Relaxed structures: Pb2In2S3Po2

Biaxial strain was applied to Pb2In2S3Po2 in the (0001) plane. Positive strain is tensile. Indices refer to the conventional cell of the ordered crystal (P-3m1). The atoms and the rest of the lattice relaxed, so that the only stress is the imposed one.

Pb2In2S3Po2 (P-3m1), relaxed in BEEF-vdW (VASP):
{"group": "P-3m1", "cell": {"a": 4.287, "c": 17.207}, "sites": [["In", "2c", 0, 0, 0.3015], ["Pb", "2d", "1/3", "2/3", 0.1016], ["Po", "2d", "1/3", "2/3", 0.3977], ["S", "1a", 0, 0, 0], ["S", "2d", "1/3", "2/3", 0.7978]]}

Pb2In2S3Po2 (P-3m1), +0.8% biaxial strain in the (0001) plane, relaxed in r2SCAN+rVV10 (our DFT code):
{"group": "P-3m1", "cell": {"a": 4.226, "c": 16.62}, "sites": [["In", "2c", 0, 0, 0.3037], ["Pb", "2d", "1/3", "2/3", 0.1026], ["Po", "2d", "1/3", "2/3", 0.4], ["S", "1a", 0, 0, 0], ["S", "2d", "1/3", "2/3", 0.7957]]}

Pb2In2S3Po2 (P-3m1), +0.8% biaxial strain in the (0001) plane, relaxed in rVV10 (our DFT code):
{"group": "P-3m1", "cell": {"a": 4.287, "c": 16.701}, "sites": [["In", "2c", 0, 0, 0.3072], ["Pb", "2d", "1/3", "2/3", 0.1036], ["Po", "2d", "1/3", "2/3", 0.4093], ["S", "1a", 0, 0, 0], ["S", "2d", "1/3", "2/3", 0.7932]]}

Pb2In2S3Po2 (P-3m1), +0.8% biaxial strain in the (0001) plane, relaxed in BEEF-vdW (VASP):
{"group": "P-3m1", "cell": {"a": 4.321, "c": 17.07}, "sites": [["In", "2c", 0, 0, 0.302], ["Pb", "2d", "1/3", "2/3", 0.1016], ["Po", "2d", "1/3", "2/3", 0.3975], ["S", "1a", 0, 0, 0], ["S", "2d", "1/3", "2/3", 0.798]]}

Pb2In2S3Po2 (P-3m1), +1.6% biaxial strain in the (0001) plane, relaxed in r2SCAN+rVV10 (our DFT code):
{"group": "P-3m1", "cell": {"a": 4.259, "c": 16.48}, "sites": [["In", "2c", 0, 0, 0.3039], ["Pb", "2d", "1/3", "2/3", 0.1025], ["Po", "2d", "1/3", "2/3", 0.3998], ["S", "1a", 0, 0, 0], ["S", "2d", "1/3", "2/3", 0.7961]]}

Pb2In2S3Po2 (P-3m1), +1.6% biaxial strain in the (0001) plane, relaxed in rVV10 (our DFT code):
{"group": "P-3m1", "cell": {"a": 4.321, "c": 16.549}, "sites": [["In", "2c", 0, 0, 0.3079], ["Pb", "2d", "1/3", "2/3", 0.1037], ["Po", "2d", "1/3", "2/3", 0.4091], ["S", "1a", 0, 0, 0], ["S", "2d", "1/3", "2/3", 0.7933]]}

Pb2In2S3Po2 (P-3m1), +1.6% biaxial strain in the (0001) plane, relaxed in BEEF-vdW (VASP):
{"group": "P-3m1", "cell": {"a": 4.355, "c": 16.934}, "sites": [["In", "2c", 0, 0, 0.3024], ["Pb", "2d", "1/3", "2/3", 0.1016], ["Po", "2d", "1/3", "2/3", 0.3975], ["S", "1a", 0, 0, 0], ["S", "2d", "1/3", "2/3", 0.7983]]}

Pb2In2S3Po2 (P-3m1), +2.4% biaxial strain in the (0001) plane, relaxed in r2SCAN+rVV10 (our DFT code):
{"group": "P-3m1", "cell": {"a": 4.293, "c": 16.336}, "sites": [["In", "2c", 0, 0, 0.3041], ["Pb", "2d", "1/3", "2/3", 0.1024], ["Po", "2d", "1/3", "2/3", 0.3998], ["S", "1a", 0, 0, 0], ["S", "2d", "1/3", "2/3", 0.7964]]}

Pb2In2S3Po2 (P-3m1), +2.4% biaxial strain in the (0001) plane, relaxed in rVV10 (our DFT code):
{"group": "P-3m1", "cell": {"a": 4.355, "c": 16.384}, "sites": [["In", "2c", 0, 0, 0.3086], ["Pb", "2d", "1/3", "2/3", 0.1038], ["Po", "2d", "1/3", "2/3", 0.4091], ["S", "1a", 0, 0, 0], ["S", "2d", "1/3", "2/3", 0.7934]]}

Pb2In2S3Po2 (P-3m1), +2.4% biaxial strain in the (0001) plane, relaxed in BEEF-vdW (VASP):
{"group": "P-3m1", "cell": {"a": 4.389, "c": 16.796}, "sites": [["In", "2c", 0, 0, 0.3028], ["Pb", "2d", "1/3", "2/3", 0.1016], ["Po", "2d", "1/3", "2/3", 0.3976], ["S", "1a", 0, 0, 0], ["S", "2d", "1/3", "2/3", 0.7984]]}

Pb2In2S3Po2 (P-3m1), +2.4% biaxial strain in the (0001) plane, other dimensions held, relaxed in r2SCAN+rVV10 (our DFT code):
{"group": "P-3m1", "cell": {"a": 4.293, "c": 16.757}, "sites": [["In", "2c", 0, 0, 0.3], ["Pb", "2d", "1/3", "2/3", 0.1011], ["Po", "2d", "1/3", "2/3", 0.3937], ["S", "1a", 0, 0, 0], ["S", "2d", "1/3", "2/3", 0.7992]]}

Pb2In2S3Po2 (P-3m1), +2.4% biaxial strain in the (0001) plane, other dimensions held, relaxed in rVV10 (our DFT code):
{"group": "P-3m1", "cell": {"a": 4.355, "c": 16.839}, "sites": [["In", "2c", 0, 0, 0.3052], ["Pb", "2d", "1/3", "2/3", 0.1026], ["Po", "2d", "1/3", "2/3", 0.4031], ["S", "1a", 0, 0, 0], ["S", "2d", "1/3", "2/3", 0.7959]]}

Pb2In2S3Po2 (P-3m1), +2.4% biaxial strain in the (0001) plane, other dimensions held, relaxed in BEEF-vdW (VASP):
{"group": "P-3m1", "cell": {"a": 4.389, "c": 17.207}, "sites": [["In", "2c", 0, 0, 0.298], ["Pb", "2d", "1/3", "2/3", 0.1], ["Po", "2d", "1/3", "2/3", 0.3906], ["S", "1a", 0, 0, 0], ["S", "2d", "1/3", "2/3", 0.8017]]}
